Relaxed structures: P21/m HfSe3(001) on Fm-3m BaO(100)

3 cells of HfSe3(001) on 4 of BaO(100), with [100] along [001]; the film is strained by +2.6% and −1.2% in the plane and +0.4% along its normal. The learned potential PET-MAD placed the film on the substrate, for up to three pairs of terminations. DFT then relaxed up to 6 Å on each side of the interface, with the rest of the substrate held and the rest of the film rigid, and the same atoms of each slab alone.

The interface (28 Ba, 18 Hf, 28 O and 54 Se atoms), relaxed in r2SCAN+rVV10:
128
Lattice="3.9007 3.9007 0 -7.8013 7.8013 0 0 0 60.48" pbc="T T F"
Ba -0.001 3.9 7.797
Ba 3.9 3.899 7.797
Ba -3.901 7.8 7.797
Ba -0.001 7.8 7.797
O -1.955 5.843 7.935
O 1.946 5.843 7.935
O -5.856 9.743 7.935
O -1.955 9.743 7.935
Ba -1.947 1.954 10.527
Ba 1.953 1.954 10.527
O -0.007 3.905 10.468
O 3.893 3.905 10.468
Ba -5.848 5.855 10.527
Ba -1.947 5.855 10.527
O -3.908 7.806 10.468
O -0.007 7.806 10.468
Ba 0 0 13.307
O -1.95 1.95 13.307
O 1.95 1.95 13.307
Ba -3.901 3.901 13.307
Ba 0 3.901 13.307
O -5.851 5.851 13.307
O -1.95 5.851 13.307
Ba -3.901 7.801 13.307
O 0 0 16.065
Ba -1.95 1.95 16.065
Ba 1.95 1.95 16.065
O -3.901 3.901 16.065
O 0 3.901 16.065
Ba -5.851 5.851 16.065
Ba -1.95 5.851 16.065
O -3.901 7.801 16.065
Ba 0 0 18.823
O -1.95 1.95 18.823
O 1.95 1.95 18.823
Ba -3.901 3.901 18.823
Ba 0 3.901 18.823
O -5.851 5.851 18.823
O -1.95 5.851 18.823
Ba -3.901 7.801 18.823
O -3.898 3.897 21.645
O 0.002 3.899 21.631
Ba -1.964 5.861 21.612
Ba 1.949 5.851 21.581
O -7.796 7.796 21.624
Ba -5.833 9.73 21.589
Ba -1.942 9.739 21.622
O -3.896 7.798 21.652
O -1.942 1.957 24.137
O -5.84 9.756 24.13
O -5.829 5.862 24.178
O -1.938 5.858 24.168
Ba 0.011 3.885 24.335
Ba 0.015 7.778 24.394
Ba -3.901 11.698 24.363
Ba -3.912 7.798 24.463
Se -1.356 3.036 27.587
Se 0.87 5.271 27.589
Se -3.949 5.643 27.597
Se -1.736 7.866 27.6
Se -6.449 8.329 27.648
Se -4.419 10.364 27.65
Hf -0.855 0.866 29.187
Hf -3.487 3.499 29.242
Hf -6.123 6.136 29.194
Se 1.057 2.853 30.167
Se -1.538 5.449 30.152
Se -4.134 8.045 30.17
Se -2.176 2.188 31.175
Se -4.797 4.81 31.175
Se -7.391 7.404 31.195
Hf -0.237 4.147 32.127
Hf -2.837 6.748 32.127
Hf -5.438 9.348 32.127
Se 1.869 3.725 33.747
Se -0.731 6.326 33.747
Se -3.331 8.926 33.747
Se 0.268 1.99 33.776
Se -2.333 4.59 33.776
Se -4.933 7.191 33.776
Se 1.607 6.074 37.018
Se -0.993 8.674 37.018
Se -3.594 11.275 37.018
Se 0.021 4.327 37.052
Se -2.579 6.928 37.052
Se -5.18 9.528 37.052
Hf 2.126 3.909 38.673
Hf -0.475 6.51 38.673
Hf -3.075 9.11 38.673
Se 0.172 1.957 39.61
Se -2.428 4.558 39.61
Se -5.029 7.158 39.61
Se 0.826 5.209 40.639
Se -1.775 7.809 40.639
Se -4.375 10.41 40.639
Hf -1.13 3.254 41.581
Hf -3.73 5.855 41.581
Hf -6.331 8.455 41.581
Se -0.625 1.097 43.229
Se 0.976 2.832 43.2
Se -3.226 3.697 43.229
Se -1.624 5.433 43.2
Se -5.826 6.298 43.229
Se -4.224 8.033 43.2
Se -0.872 3.434 46.505
Se 0.714 5.181 46.471
Se -3.472 6.035 46.505
Se -1.886 7.781 46.471
Se -6.073 8.635 46.505
Se -4.487 10.382 46.471
Hf 1.233 3.016 48.126
Hf -1.368 5.617 48.126
Hf -3.968 8.217 48.126
Se -0.718 1.067 49.068
Se -3.318 3.667 49.068
Se -5.919 6.268 49.068
Se -0.065 4.32 50.091
Se -2.666 6.921 50.091
Se -5.266 9.521 50.091
Hf -2.025 2.363 51.042
Hf -4.626 4.963 51.042
Hf -7.226 7.564 51.042
Se 0.108 1.907 52.656
Se 2.354 4.128 52.68
Se -2.493 4.508 52.656
Se -0.246 6.729 52.68
Se -5.093 7.108 52.656
Se -2.847 9.329 52.68

The strained slab of P21/m HfSe3(001) alone (18 Hf and 54 Se atoms), relaxed in r2SCAN+rVV10:
72
Lattice="3.9007 3.9007 0 -7.8013 7.8013 0 0 0 38.4" pbc="T T F"
Se 0.914 5.247 6.648
Se -1.686 7.847 6.649
Se -4.287 10.449 6.648
Se -1.323 3.018 6.667
Se -3.924 5.619 6.666
Se -6.525 8.22 6.668
Hf -0.859 0.878 8.284
Hf -3.459 3.478 8.283
Hf -6.059 6.079 8.283
Se 1.096 2.83 9.233
Se -1.504 5.43 9.233
Se -4.105 8.032 9.234
Se -2.155 2.179 10.258
Se -4.755 4.78 10.258
Se -7.356 7.38 10.257
Hf -0.207 4.128 11.2
Hf -2.807 6.728 11.2
Hf -5.407 9.329 11.2
Se 0.298 1.971 12.848
Se 1.9 3.706 12.819
Se -2.303 4.571 12.848
Se -0.701 6.306 12.819
Se -4.903 7.171 12.848
Se -3.301 8.907 12.819
Se 0.051 4.308 16.124
Se 1.637 6.054 16.09
Se -2.549 6.908 16.124
Se -0.963 8.655 16.09
Se -5.15 9.509 16.124
Se -3.564 11.255 16.09
Hf 2.156 3.89 17.745
Hf -0.445 6.49 17.745
Hf -3.045 9.091 17.745
Se 0.202 1.938 18.683
Se -2.398 4.538 18.683
Se -4.998 7.139 18.683
Se 0.856 5.189 19.712
Se -1.745 7.79 19.712
Se -4.345 10.39 19.712
Hf -1.1 3.235 20.653
Hf -3.7 5.835 20.653
Hf -6.301 8.435 20.653
Se -0.595 1.077 22.302
Se 1.006 2.813 22.273
Se -3.196 3.678 22.302
Se -1.594 5.413 22.273
Se -5.796 6.278 22.302
Se -4.194 8.014 22.273
Se 0.744 5.161 25.544
Se -1.856 7.762 25.544
Se -4.457 10.362 25.544
Se -0.842 3.415 25.578
Se -3.442 6.015 25.578
Se -6.043 8.616 25.578
Hf 1.263 2.997 27.198
Hf -1.338 5.597 27.198
Hf -3.938 8.197 27.198
Se -0.688 1.048 28.141
Se -3.288 3.648 28.141
Se -5.889 6.248 28.141
Se -0.035 4.301 29.164
Se -2.635 6.901 29.164
Se -5.236 9.502 29.164
Hf -1.995 2.343 30.115
Hf -4.596 4.944 30.115
Hf -7.196 7.544 30.115
Se 0.138 1.888 31.729
Se -2.463 4.488 31.729
Se -5.063 7.089 31.729
Se 2.384 4.109 31.752
Se -0.216 6.709 31.752
Se -2.817 9.309 31.752
